Relaxed structures: amorphous Hf50Al36Si14 oxide

A learned potential made each cell by melting and quenching, and DFT then relaxed it at 0 K.

A cell of the glass, with its volume free (Al12Hf17O62Si5), relaxed in r2SCAN+rVV10:
96
Lattice="10.3181 0 0 0 10.3181 0 0 0 10.3181" pbc="T T T"
Al 5.363 0.62 0.03
Hf 7.923 5.12 0.009
O 9.834 6.438 0.001
Al 1.154 5.2 0.23
Si 7.046 8.291 0.204
O 4.59 2.307 0.294
O 6.795 6.743 0.3
O 2.142 6.847 0.416
Hf 0.386 8.188 0.643
O 1.966 9.432 0.947
O 9.543 1.93 1.182
O 9.731 9.765 1.195
O 6.549 1.173 1.381
Hf 1.011 0.863 1.498
O 4.367 10.304 1.475
O 4.175 7.846 1.698
O 7.406 8.883 1.688
O 0.84 4.614 1.924
O 2.507 2.158 2.022
O 8.503 4.855 1.993
Hf 8.264 0.588 2.137
Hf 4.797 2.064 2.323
Al 2.585 7.131 2.251
O 6.044 3.812 2.364
O 0.736 7.316 2.497
O 3.193 5.508 2.692
Al 4.388 9.264 2.931
O 6.472 6.648 3.065
Hf 9.903 5.75 3.225
O 0.069 0.783 3.279
Hf 2.163 3.744 3.311
Al 7.59 3.882 3.308
Hf 5.121 5.378 3.411
Al 7.137 8.27 3.376
O 7.878 2.154 3.607
O 2.858 8.455 3.638
O 4.531 0.644 3.809
O 4.086 3.377 3.838
O 7.892 9.944 3.9
O 8.692 7.541 4.102
O 5.609 8.801 4.225
O 1.121 5.135 4.419
O 8.757 4.62 4.493
Si 0.553 0.874 4.812
O 1.561 2.176 4.834
Al 8.104 1.03 4.936
O 6.337 4.369 4.887
O 4.112 6.263 5.099
Si 2.333 8.62 5.193
O 1.278 9.811 5.196
Al 2.39 5.741 5.509
Hf 5.093 0.097 5.666
Si 8.448 7.551 5.703
O 9.61 1.098 5.759
O 1.741 7.305 5.881
O 2.878 4.125 5.994
O 6.989 6.838 6.053
O 3.666 8.969 6.092
O 6.913 0.885 6.184
O 4.102 1.785 6.216
Hf 4.908 3.691 6.183
O 9.479 6.441 6.288
Al 2.338 2.342 6.44
Hf 7.995 4.794 6.423
Hf 5.024 7.368 6.679
O 8.745 8.752 6.773
O 9.62 3.799 7.047
O 5.957 9.099 7.155
O 6.71 3.461 7.256
O 4.939 5.453 7.318
O 1.871 0.894 7.404
O 1.712 3.233 7.9
Hf 7.522 10.16 7.951
Si 0.451 4.215 8.066
O 0.905 5.777 8.189
Hf 9.672 7.195 8.202
O 4.395 3.255 8.285
Al 0.627 0.265 8.436
O 8.217 5.774 8.372
O 9.25 0.91 8.598
O 4.14 7.332 8.717
O 6.356 1.167 8.921
O 0.56 8.818 8.887
Al 6.235 2.989 8.951
Hf 4.23 5.288 9.197
Hf 2.968 2.198 9.337
O 8.167 8.616 9.344
O 3.73 0.261 9.356
O 10.29 3.934 9.646
O 7.865 3.155 9.732
O 1.082 1.386 9.839
Al 9.415 2.307 9.793
O 5.919 4.589 9.841
O 5.772 9.158 9.998
O 2.673 4.287 10.071
Hf 3.677 8.728 10.234

A cell of the glass, with its volume free (Al12Hf17O62Si5), relaxed in r2SCAN+rVV10:
96
Lattice="10.5926 0 0 0 10.5926 0 0 0 10.5926" pbc="T T T"
Si 7.114 3.461 0.184
O 10.197 4.08 0.246
Al 10.484 5.844 0.178
Al 5.607 6.495 0.305
O 4.177 7.743 0.251
O 5.723 2.647 0.546
O 10.372 1.536 0.621
O 4.262 5.22 0.637
O 1.652 5.876 0.585
Al 9.569 10.572 0.568
O 4.963 10.541 0.851
O 7.836 10.569 0.896
O 2.825 3.186 1.163
O 6.568 7.728 1.163
O 9.398 6.628 1.274
O 7.966 2.857 1.444
Hf 8.474 8.264 1.671
Hf 6.521 1.007 1.835
Hf 4.576 8.809 1.948
Hf 9.927 2.98 2.03
O 2.531 8.793 1.966
Hf 2.754 4.92 2.063
O 9.881 9.796 2.192
O 4.415 6.84 2.743
O 1.206 3.625 2.987
O 9.438 4.609 3.139
O 6.723 5.384 3.142
O 6.319 9.835 3.064
O 10.305 1.604 3.424
O 1.516 6.111 3.381
O 8.52 7.573 3.637
O 7.011 1.646 3.663
O 4.272 4.572 3.682
Al 8.289 5.82 3.71
Si 5.307 5.878 3.708
Hf 2.052 8.098 3.688
Al 10.439 10.377 3.766
Al 1.381 2.104 4.042
O 3.88 9.191 4.016
O 1.554 0.283 4.28
O 3.202 2.19 4.328
O 0.286 8.596 4.406
Hf 0.371 4.887 4.476
Hf 7.066 0.092 4.807
O 9.023 10.152 4.843
Al 4.163 3.469 5.046
O 5.562 6.533 5.165
O 3.057 6.977 5.162
Al 9.201 8.366 5.169
Hf 3.334 0.369 5.328
O 9.186 5.632 5.308
O 0.869 3.145 5.449
O 5.265 10.41 5.696
Hf 4.71 8.285 5.753
O 7.382 8.518 5.837
O 5.506 2.782 5.86
O 3.273 4.481 6.243
O 2.92 9.247 6.349
O 1.077 5.602 6.444
Si 2.673 6.015 6.382
O 9.743 7.753 6.837
O 7.711 0.996 6.931
O 2.703 1.529 6.907
Hf 6.588 2.702 7.444
Hf 1.635 3.408 7.364
O 7.586 4.426 7.381
Hf 9.306 5.686 7.353
Si 7.09 8.176 7.409
O 3.196 6.957 7.595
O 5.532 8.453 7.572
O 10.27 3.908 7.901
O 7.513 6.708 7.963
Al 2.497 8.742 7.98
O 1.062 9.942 8.133
O 8.002 9.217 8.306
Si 7.771 0.24 8.403
Al 2.309 0.695 8.485
Al 6.451 5.3 8.598
O 5.423 3.743 8.651
Hf 10.322 8.495 8.702
O 1.126 2.012 8.771
O 6.273 0.647 8.927
O 2.656 4.453 8.904
O 3.496 9.866 8.861
O 10.024 6.421 9.135
O 9.14 0.641 9.182
O 5.157 6.303 9.152
O 1.597 7.767 9.194
O 7.86 2.879 9.433
O 3.628 1.549 9.468
Hf 9.93 2.582 9.47
Al 4.729 0.174 9.705
Hf 3.087 6.456 9.719
Hf 3.938 3.364 10.16
O 6.932 5.066 10.464
O 9.625 8.929 10.481

A cell of the glass, with its volume free (Al14Hf18O67Si5), relaxed in r2SCAN+rVV10:
104
Lattice="10.7258 0 0 0 10.7258 0 0 0 10.7258" pbc="T T T"
O 7.662 1.674 0.004
O 9.264 3.661 0.23
O 6.19 3.866 0.393
O 1.06 8.63 0.381
O 0.27 1.276 0.487
O 10.231 6.175 0.775
O 5.269 1.056 1.138
O 0.998 4.206 1.069
O 9.078 10.007 1.075
Hf 7.084 0.006 1.351
Hf 1.996 2.546 1.423
O 5.573 9.294 1.362
O 2.537 0.53 1.483
Hf 7.798 3.262 1.558
O 5.046 6.019 1.645
O 3.844 3.34 1.65
Al 4.738 7.767 1.723
Al 4.122 10.435 1.738
Al 1.472 8.359 2.168
O 3.221 8.617 2.26
Hf 10.152 0.549 2.424
O 8.437 1.581 2.352
Al 4.818 4.532 2.592
Hf 0.065 5.288 2.638
O 8.973 4.3 2.812
O 0.731 2.044 2.916
O 1.14 6.874 2.935
O 0.619 9.678 2.889
O 6.452 4.013 3.081
O 7.535 6.87 3.13
O 7.015 10.601 3.314
O 5.179 8.029 3.542
O 4.049 10.641 3.586
O 3.968 5.2 3.918
O 1.079 4.245 4.106
Si 6.656 7.742 4.129
Hf 7.746 5.148 4.236
Al 3.765 8.963 4.168
O 9.711 5.921 4.419
O 10.207 0.524 4.499
Al 0.665 9.78 4.744
Al 3.662 1.145 4.852
O 2.868 2.745 4.907
Hf 0.762 2.23 4.956
O 10.104 8.411 4.954
O 2.189 8.746 4.959
O 7.373 8.888 5.031
O 1.941 0.479 5.095
Hf 7.338 0.41 5.173
Hf 2.691 4.805 5.247
O 5.429 1.358 5.31
O 6.385 6.596 5.309
O 8.256 2.168 5.379
Si 10.478 6.904 5.433
O 1.133 6.205 6.004
O 4.402 8.905 5.953
O 7.768 4.57 6.2
O 10.208 3.743 6.284
Al 8.657 8.561 6.267
Si 8.642 3.242 6.528
O 8.8 10.283 6.611
O 4.076 5.82 6.694
O 0.624 9.6 6.707
O 9.589 6.952 6.848
O 3.622 0.939 6.906
Hf 5.417 7.43 6.885
Hf 2.593 9.709 6.879
Si 5.219 1.491 7.047
O 0.448 1.569 7.022
O 6.422 0.305 7.139
O 5.271 3.1 7.142
O 2.117 3.946 7.175
Al 10.285 0.076 7.373
O 7.36 8.037 7.452
Hf 0.391 5.071 7.645
Al 4.857 4.634 7.749
O 8.516 2.54 7.995
Hf 1.94 2.232 8.246
O 6.068 5.895 8.29
O 2.752 8.345 8.407
O 1.874 0.184 8.608
O 5.165 8.929 8.567
Hf 8.128 6.597 8.683
O 9.426 5.123 8.814
Al 6.159 10.394 8.757
O 5.21 1.218 8.937
O 9.899 0.065 9.141
O 0.427 3.308 9.143
O 4.35 4.284 9.407
O 0.963 5.999 9.387
O 9.515 8.024 9.5
Si 3.884 8.596 9.539
Hf 9.333 2.068 9.725
O 7.279 9.918 9.956
Al 8.967 9.583 10.089
O 2.739 2.149 10.171
Al 0.179 7.288 10.333
Al 10.619 4.719 10.415
Hf 5.558 5.685 10.425
Hf 4.802 2.478 10.509
O 7.311 6.523 10.452
O 4.273 7.373 10.531
O 3.564 9.862 10.496
Hf 1.623 10.562 10.528

A cell of the glass, with its volume free (Al14Hf18O67Si5), relaxed in r2SCAN+rVV10:
104
Lattice="10.6866 0 0 0 10.6866 0 0 0 10.6866" pbc="T T T"
Hf 7.578 1.691 0.026
O 6.439 4.938 0.117
Al 10.391 6.212 0.114
O 1.824 2.439 0.203
O 9.429 2.728 0.216
O 0.511 4.543 0.171
O 4.034 9.42 0.639
O 3.97 1.199 0.844
O 3.961 4.113 0.936
Hf 7.279 6.727 0.927
Hf 4.003 7.452 1.167
Al 3.167 2.65 1.321
O 2.553 6.079 1.326
Al 5.108 10.649 1.302
O 6.331 2.757 1.542
O 9.166 5.59 1.459
O 0.312 7.217 1.548
O 8.257 8.332 1.58
Al 5.511 4.425 1.722
Al 1.054 8.89 1.67
O 1.589 10.657 1.825
O 8.261 1.162 1.933
Hf 10.044 3.73 1.884
O 5.412 6.274 1.926
O 6.102 9.903 2.508
O 10.297 9.385 2.643
O 2.519 8.147 2.733
O 0.742 4.796 2.859
Al 1.649 6.383 2.877
Hf 8.274 10.033 2.86
O 0.312 2.327 3.009
O 2.948 2.613 3.018
Hf 9.436 7.286 2.997
O 7.655 6.258 3.141
Hf 7.038 2.299 3.382
Hf 0.691 0.41 3.596
O 6.127 4.276 3.555
O 8.781 3.445 3.655
O 3.826 10.481 3.693
O 2.774 5.449 4.094
Al 5.623 10.526 4.126
O 7.289 0.493 4.201
O 5.276 1.67 4.249
Hf 1.572 3.536 4.247
O 0.37 6.983 4.158
O 8.274 8.495 4.242
Al 3.543 1.624 4.4
Si 6.855 5.541 4.351
O 9.619 0.288 4.506
Al 2.943 9.157 4.483
O 1.261 9.511 4.899
O 1.832 1.369 4.956
O 5.903 6.472 5.205
Si 8.977 3.678 5.3
O 3.205 3.266 5.448
O 3.038 7.652 5.412
O 5.957 9.305 5.401
O 8.049 5.042 5.474
Si 3.105 6.04 5.589
O 10.579 3.899 5.66
Al 7.71 8.768 5.913
Hf 0.701 7.778 6.046
O 8.22 2.498 6.067
O 3.448 10.138 6.122
Si 9.576 10.55 6.093
O 9.706 8.907 6.244
O 1.683 5.808 6.382
O 8.013 10.507 6.587
O 4.182 5.533 6.694
Al 4.921 9.544 6.762
O 10.685 0.681 6.864
O 5.544 2.673 7.001
O 10.148 6.422 7.032
Al 5.712 6.595 6.986
O 7.452 7.433 7.076
Hf 1.893 0.13 7.313
Hf 3.787 3.355 7.331
Al 0.426 4.868 7.263
Hf 7.09 1.494 7.517
O 1.459 8.705 7.694
O 2.96 1.677 7.842
O 4.997 8.081 7.751
O 5.755 10.591 7.934
Hf 8.532 5.988 8.065
O 6.503 5.353 8.189
O 9.727 4.212 8.292
O 1.635 4.05 8.418
O 8.396 1.194 8.995
O 3.216 9.92 9.013
O 4.287 4.384 9.143
O 0.888 0.847 9.235
O 6.566 2.874 9.325
Al 1.954 8.092 9.283
Si 5.908 4.356 9.373
Hf 0.244 2.777 9.515
Hf 5.164 9.314 9.47
O 0.997 6.575 9.559
O 8.803 6.617 9.914
O 3.415 7.102 9.883
Hf 2.504 5.168 10.18
O 6.254 0.079 10.616
Hf 2.285 0.276 10.594
O 5.95 7.817 10.581
O 1.383 9.057 10.637
